Relaxed structures: P63/mmc VP(10-10) on C2/m In2Si2O7(110)

4 cells of VP(10-10) on 3 of In2Si2O7(110), with [1-21-3] along [1-12]; the film is strained by +2.2% and −4.2% in the plane and +1.2% along its normal. The learned potential PET-MAD placed the film on the substrate, for up to three pairs of terminations. DFT then relaxed up to 6 Å on each side of the interface, with the rest of the substrate held and the rest of the film rigid, and the same atoms of each slab alone.

The interface (24 In, 84 O, 40 P, 24 Si and 40 V atoms), relaxed in r2SCAN+rVV10:
212
Lattice="3.9699 5.3919 0 -10.1425 5.3919 0 0 0 48" pbc="T T F"
O -0.419 2.636 7.065
O -5.857 8.028 7.065
O -1.153 8.028 7.065
O -7.497 5.769 7.287
O -2.793 5.769 7.287
O 1.911 5.769 7.287
In -3.733 4 7.75
In 0.971 4 7.75
In -4.468 9.392 7.75
Si -1.315 1.642 8.004
Si -6.753 7.034 8.004
Si -2.049 7.034 8.004
O -2.417 2.641 8.758
O -7.855 8.033 8.758
O -3.151 8.033 8.758
O -0.352 1.056 9.186
O -5.791 6.448 9.186
O -1.087 6.448 9.186
O -4.393 4.264 9.71
O 0.311 4.264 9.71
O -5.127 9.656 9.71
Si -9.973 5.473 10.366
Si -5.269 5.473 10.366
Si -0.564 5.473 10.366
In -2.939 2.989 10.822
In 1.766 2.989 10.822
In -3.673 8.381 10.822
O -6.537 4.825 11.151
O -1.833 4.825 11.151
O 2.871 4.825 11.151
O -9.076 6.442 11.326
O -4.372 6.442 11.326
O 0.332 6.442 11.326
O -1.518 2.233 12.376
O -4.106 3.912 12.382
O 0.599 3.912 12.382
O -6.957 7.625 12.376
O -2.252 7.625 12.376
O -4.84 9.304 12.382
In -7.641 5.667 12.811
In -2.937 5.667 12.811
In 1.767 5.667 12.811
Si -5.3 3.252 13.261
Si -0.596 3.252 13.261
Si -6.034 8.644 13.261
O -6.222 4.385 13.994
O -1.518 4.385 13.994
O 3.186 4.385 13.994
O 0.149 2.394 14.403
O -5.289 7.785 14.403
O -0.585 7.786 14.403
O -8.326 5.794 14.813
O -3.622 5.794 14.813
O 1.082 5.794 14.813
Si 0.894 1.535 15.545
Si -4.544 6.927 15.545
Si 0.16 6.927 15.545
In -6.907 4.512 15.995
In -2.203 4.512 15.995
In 2.501 4.512 15.995
O -0.3 0.875 16.424
O -2.888 2.554 16.43
O 1.817 2.554 16.43
O -5.738 6.267 16.424
O -1.034 6.267 16.424
O -3.622 7.946 16.43
O -5.488 3.732 17.555
O -0.784 3.732 17.555
O -8.076 5.412 17.562
O -3.371 5.412 17.562
O 1.333 5.412 17.562
O -6.222 9.124 17.555
In -1.469 1.774 17.99
In -6.907 7.166 17.99
In -2.203 7.166 17.99
Si -4.566 4.751 18.441
Si 0.138 4.751 18.441
Si -5.3 10.143 18.441
O -0.049 0.493 19.173
O -5.488 5.885 19.173
O -0.784 5.885 19.173
O -3.821 3.893 19.583
O 0.884 3.893 19.583
O -4.555 9.285 19.583
O -2.153 1.901 19.992
O -7.592 7.293 19.992
O -2.888 7.293 19.992
Si -3.076 3.034 20.724
Si 1.629 3.034 20.724
Si -3.81 8.426 20.724
In -0.734 0.619 21.175
In -6.173 6.011 21.175
In -1.469 6.011 21.175
O -4.27 2.374 21.603
O 0.434 2.374 21.603
O -6.857 4.053 21.61
O -2.153 4.053 21.61
O 2.551 4.053 21.61
O -5.004 7.766 21.603
O -9.37 5.223 22.593
O -4.723 5.269 22.6
O -0.08 5.271 22.673
O -7.285 6.919 22.775
O -1.847 1.4 22.905
O -2.631 6.934 22.856
In -5.372 3.293 23.117
In -0.721 3.282 23.096
In -6.127 8.698 23.174
Si -8.511 6.211 23.553
Si -3.908 6.254 23.625
Si 0.828 6.174 23.699
O 0.723 1.968 24.25
O -4.873 7.32 24.417
O -0.015 7.372 24.426
O -3.258 5.183 24.67
O -7.862 5.301 24.736
O 1.255 5.041 24.806
O -1.239 3.55 25.069
O -5.621 3.947 25.06
O -6.501 9.438 25.138
Si -2.292 4.546 25.759
Si -6.826 4.712 25.797
Si 2.33 4.634 25.962
In 0.076 2.117 26.191
In -4.637 2.536 26.439
O -1.62 5.838 26.544
In -5.751 7.852 26.509
O -3.582 8.806 26.542
O 1.939 3.294 26.833
O 2.527 5.994 26.85
O -6.315 5.742 26.936
O -3.013 3.773 26.972
P -9.006 5.909 28.07
P -1.958 6.021 28.211
P -3.44 8.659 28.204
P -0.492 3.302 28.319
V -1.004 1.158 29.029
V 1.681 2.616 29.011
V -2.621 3.969 29.058
V -6.886 5.341 29.056
V -5.547 9.31 29.116
V 0.107 5.287 29.225
V -4.101 6.689 29.162
V -1.387 7.971 29.173
P -3.157 1.921 29.937
P -4.732 4.639 29.948
P -6.312 7.345 29.942
P 2.352 4.576 29.95
P 0.339 1.899 30.812
P -8.214 4.615 30.869
P -1.253 4.608 30.891
P -2.738 7.316 30.904
V -1.806 2.572 31.786
V 0.947 3.934 31.758
V -6.088 3.953 31.796
V -3.375 5.295 31.801
V 3.711 5.275 31.768
V -7.643 6.64 31.77
V -0.574 6.632 31.781
V -4.901 7.986 31.772
P -3.948 3.26 32.73
P 1.568 5.946 32.725
P -5.507 5.974 32.735
P -7.047 8.655 32.724
P -0.425 3.262 33.605
P -9.025 5.958 33.605
P -1.968 5.958 33.605
P -3.512 8.653 33.605
V -1.031 1.24 34.54
V 1.725 2.588 34.541
V -2.575 3.936 34.54
V -6.874 5.284 34.541
V 0.182 5.284 34.541
V -4.118 6.632 34.54
V -1.361 7.98 34.541
V -5.661 9.328 34.54
P -3.182 1.914 35.475
P -4.725 4.61 35.475
P 2.331 4.61 35.475
P -6.269 7.306 35.475
P 0.346 1.914 36.338
P -8.253 4.61 36.338
P -1.197 4.61 36.338
P -2.74 7.306 36.338
V -1.784 2.599 37.27
V -6.123 3.926 37.27
V 0.933 3.926 37.27
V -3.327 5.295 37.27
V 3.729 5.295 37.27
V -7.666 6.622 37.27
V -0.61 6.622 37.27
V -4.87 7.99 37.27
P -3.953 3.262 38.135
P -5.496 5.958 38.135
P 1.56 5.958 38.135
P -7.039 8.654 38.135
P -0.425 3.263 39.177
P -9.024 5.959 39.177
P -1.968 5.959 39.177
P -3.511 8.655 39.177
V -1.116 1.188 39.901
V 1.811 2.64 39.903
V -2.659 3.884 39.901
V -6.788 5.336 39.903
V 0.268 5.336 39.903
V -4.202 6.58 39.901
V -1.275 8.032 39.903
V -5.745 9.276 39.901
P -3.183 1.917 41.023
P -4.726 4.613 41.023
P 2.331 4.613 41.023
P -6.269 7.309 41.023

The strained slab of P63/mmc VP(10-10) alone (40 P and 40 V atoms), relaxed in r2SCAN+rVV10:
80
Lattice="3.9699 5.3919 0 -10.1425 5.3919 0 0 0 26.88" pbc="T T F"
P -0.419 3.261 6.962
P -9.018 5.957 6.962
P -1.962 5.957 6.962
P -3.505 8.653 6.962
V -0.968 1.272 8.028
V 1.674 2.554 8.028
V -2.511 3.968 8.028
V -6.926 5.25 8.029
V 0.131 5.249 8.029
V -4.054 6.664 8.028
V -1.412 7.945 8.029
V -5.597 9.36 8.028
P -3.175 1.913 8.811
P -4.718 4.609 8.811
P 2.338 4.609 8.811
P -6.262 7.305 8.811
P 0.353 1.913 9.778
P -8.246 4.609 9.778
P -1.19 4.609 9.778
P -2.733 7.305 9.778
V -1.812 2.58 10.687
V -6.082 3.941 10.687
V 0.975 3.941 10.687
V -3.355 5.277 10.687
V 3.701 5.277 10.687
V -7.625 6.637 10.687
V -0.568 6.637 10.687
V -4.898 7.972 10.687
P -3.947 3.261 11.623
P -5.49 5.957 11.623
P 1.566 5.957 11.623
P -7.033 8.653 11.623
P -0.419 3.26 12.505
P -9.018 5.957 12.505
P -1.962 5.957 12.505
P -3.505 8.652 12.505
V -1.025 1.239 13.44
V 1.732 2.587 13.441
V -2.568 3.935 13.44
V -6.868 5.283 13.441
V 0.188 5.283 13.441
V -4.111 6.631 13.44
V -1.355 7.979 13.441
V -5.655 9.327 13.44
P -3.176 1.913 14.376
P -4.719 4.609 14.376
P 2.337 4.608 14.376
P -6.262 7.304 14.376
P 0.353 1.913 15.238
P -8.247 4.609 15.238
P -1.19 4.609 15.238
P -2.734 7.305 15.238
V -1.777 2.598 16.17
V -6.116 3.925 16.17
V 0.94 3.925 16.17
V -3.321 5.293 16.17
V 3.736 5.293 16.17
V -7.66 6.621 16.17
V -0.603 6.621 16.17
V -4.864 7.989 16.17
P -3.947 3.261 17.035
P -5.49 5.957 17.035
P 1.566 5.957 17.035
P -7.033 8.653 17.035
P -0.418 3.262 18.077
P -9.017 5.958 18.077
P -1.961 5.958 18.077
P -3.504 8.654 18.077
V -1.109 1.187 18.801
V 1.818 2.639 18.803
V -2.653 3.883 18.801
V -6.782 5.335 18.803
V 0.275 5.335 18.803
V -4.196 6.579 18.801
V -1.269 8.031 18.803
V -5.739 9.275 18.801
P -3.176 1.916 19.923
P -4.719 4.612 19.923
P 2.337 4.612 19.923
P -6.262 7.308 19.923
